Relaxed structures: P-3m1 Ag2F(10-10) on P63/mmc Ru(10-10)

4 cells of Ag2F(10-10) on 6 of Ru(10-10), with [2-423] along [1-210]; the film is strained by +4.2% and −2.3% in the plane and −1.1% along its normal. The learned potential PET-MAD placed the film on the substrate, for up to three pairs of terminations. DFT then relaxed up to 6 Å on each side of the interface, with the rest of the substrate held and the rest of the film rigid, and the same atoms of each slab alone.

The interface (40 Ag, 20 F and 60 Ru atoms), relaxed in r2SCAN+rVV10:
120
Lattice="8.0975 0 0 0 8.5338 0 0 0 38.4" pbc="T T F"
Ru 0.001 3.196 7.568
Ru 2.7 3.196 7.568
Ru 5.399 3.196 7.568
Ru 0.001 7.463 7.568
Ru 2.7 7.463 7.568
Ru 5.399 7.463 7.568
Ru 1.352 1.063 8.23
Ru 4.051 1.063 8.23
Ru 6.75 1.063 8.23
Ru 1.352 5.33 8.23
Ru 4.051 5.33 8.23
Ru 6.75 5.33 8.23
Ru 1.349 3.199 9.754
Ru 4.048 3.199 9.754
Ru 6.747 3.199 9.754
Ru 1.349 7.466 9.754
Ru 4.048 7.466 9.754
Ru 6.747 7.466 9.754
Ru 0 1.065 10.523
Ru 2.699 1.065 10.523
Ru 5.398 1.065 10.523
Ru 0 5.332 10.523
Ru 2.699 5.332 10.523
Ru 5.398 5.332 10.523
Ru 2.698 3.2 12.108
Ru 5.397 3.2 12.108
Ru 8.097 3.2 12.108
Ru 2.698 7.466 12.108
Ru 5.397 7.466 12.108
Ru 8.097 7.466 12.108
Ru 1.346 1.062 12.871
Ru 4.05 1.06 12.866
Ru 6.751 1.062 12.869
Ru 1.351 5.338 12.873
Ru 4.049 5.338 12.864
Ru 6.747 5.334 12.876
Ru 1.351 3.198 14.436
Ru 4.056 3.211 14.423
Ru 6.755 3.204 14.443
Ru 1.35 7.469 14.45
Ru 4.054 7.467 14.45
Ru 6.751 7.462 14.456
Ru 2.711 1.063 15.215
Ru 5.381 1.058 15.213
Ru 8.089 1.062 15.218
Ru 0.006 5.333 15.239
Ru 2.692 5.336 15.221
Ru 5.416 5.336 15.236
Ru 2.705 3.207 16.659
Ru 5.413 3.176 16.696
Ru 8.092 3.209 16.74
Ru 0.017 7.473 16.733
Ru 5.389 7.45 16.757
Ru 2.707 7.472 16.752
Ru 1.313 1.097 17.453
Ru 4.039 1.125 17.503
Ru 6.742 1.063 17.452
Ru 1.392 5.302 17.507
Ru 4.056 5.332 17.456
Ru 6.757 5.317 17.525
Ag 2.396 3.052 19.307
Ag 6.891 7.538 19.274
Ag 5.029 3.719 19.379
F 1.433 6.051 19.432
F 3.791 0.695 19.492
F 7.092 5.059 19.638
Ag 7.935 2.044 19.703
Ag 1.546 8.382 19.793
Ag 3.916 6.415 19.919
F 5.99 2.333 20.771
Ag 0.896 4.479 21.036
Ag 5.262 0.183 21.107
Ag 3.633 4.131 21.746
Ag 5.823 6.146 21.806
Ag 1.684 1.942 21.854
Ag 7.837 8.411 21.921
F 2.164 7.816 21.989
F 8.043 6.026 22.538
F 3.894 1.645 22.611
F 5.924 4.02 22.751
Ag 6.151 1.616 23.395
Ag 2.106 5.791 23.409
Ag 4.075 7.86 23.433
Ag 0.034 3.618 23.484
Ag 2.641 3.141 24.316
Ag 6.658 7.433 24.33
Ag 0.611 0.993 24.362
Ag 4.65 5.26 24.357
F 2.848 0.766 25.138
F 4.872 2.9 25.138
F 6.896 5.033 25.138
F 0.823 7.167 25.138
Ag 5.109 0.562 25.981
Ag 7.134 2.696 25.981
Ag 1.061 4.829 25.981
Ag 3.085 6.963 25.981
Ag 7.683 0.001 26.891
Ag 1.61 2.135 26.891
Ag 3.635 4.268 26.891
Ag 5.659 6.402 26.891
F 3.725 2.091 27.944
F 5.749 4.224 27.944
F 7.774 6.358 27.944
F 1.7 8.491 27.944
Ag 6.035 1.731 28.386
Ag 8.059 3.864 28.386
Ag 1.986 5.998 28.386
Ag 4.011 8.131 28.386
Ag 0.321 1.351 29.705
Ag 2.346 3.484 29.705
Ag 4.37 5.618 29.705
Ag 6.394 7.751 29.705
Ag 4.606 1.122 30.661
Ag 6.631 3.256 30.661
Ag 0.558 5.389 30.661
Ag 2.582 7.523 30.661
F 2.327 1.332 30.84
F 4.352 3.466 30.84
F 6.376 5.599 30.84
F 0.303 7.732 30.84

The strained slab of P-3m1 Ag2F(10-10) alone (40 Ag and 20 F atoms), relaxed in r2SCAN+rVV10:
60
Lattice="8.0975 0 0 0 8.5338 0 0 0 25.6" pbc="T T F"
F 3.45 0.136 7.133
F 5.476 2.267 7.133
F 7.499 4.402 7.131
F 1.426 6.535 7.131
Ag 1.167 0.335 7.339
Ag 3.192 2.469 7.338
Ag 5.215 4.601 7.338
Ag 7.241 6.737 7.339
Ag 5.471 0.116 8.244
Ag 7.496 2.25 8.243
Ag 1.422 4.383 8.241
Ag 3.447 6.517 8.24
Ag 1.752 1.892 9.605
Ag 3.776 4.027 9.605
Ag 5.801 6.159 9.605
Ag 7.825 8.293 9.606
F 4.078 1.561 10.033
F 6.102 3.693 10.032
F 0.03 5.826 10.03
F 2.054 7.959 10.03
Ag 6.184 1.513 11.018
Ag 0.111 3.646 11.017
Ag 2.135 5.78 11.018
Ag 4.16 7.913 11.016
Ag 0.603 1.012 12.03
Ag 2.628 3.146 12.029
Ag 4.652 5.279 12.03
Ag 6.676 7.412 12.03
F 2.836 0.788 12.778
F 4.86 2.922 12.778
F 6.885 5.055 12.778
F 0.812 7.189 12.778
Ag 5.098 0.585 13.62
Ag 7.122 2.718 13.62
Ag 1.049 4.851 13.62
Ag 3.073 6.985 13.62
Ag 7.672 0.024 14.531
Ag 1.599 2.157 14.531
Ag 3.623 4.29 14.531
Ag 5.647 6.424 14.531
F 3.713 2.113 15.584
F 5.737 4.247 15.584
F 7.762 6.38 15.584
F 1.689 8.514 15.584
Ag 6.023 1.753 16.026
Ag 8.047 3.887 16.026
Ag 1.974 6.02 16.026
Ag 3.999 8.154 16.026
Ag 0.309 1.373 17.345
Ag 2.334 3.507 17.345
Ag 4.358 5.64 17.345
Ag 6.383 7.774 17.345
Ag 4.595 1.145 18.301
Ag 6.619 3.278 18.301
Ag 0.546 5.412 18.301
Ag 2.57 7.545 18.301
F 2.315 1.354 18.479
F 4.34 3.488 18.479
F 6.364 5.621 18.479
F 0.291 7.755 18.479
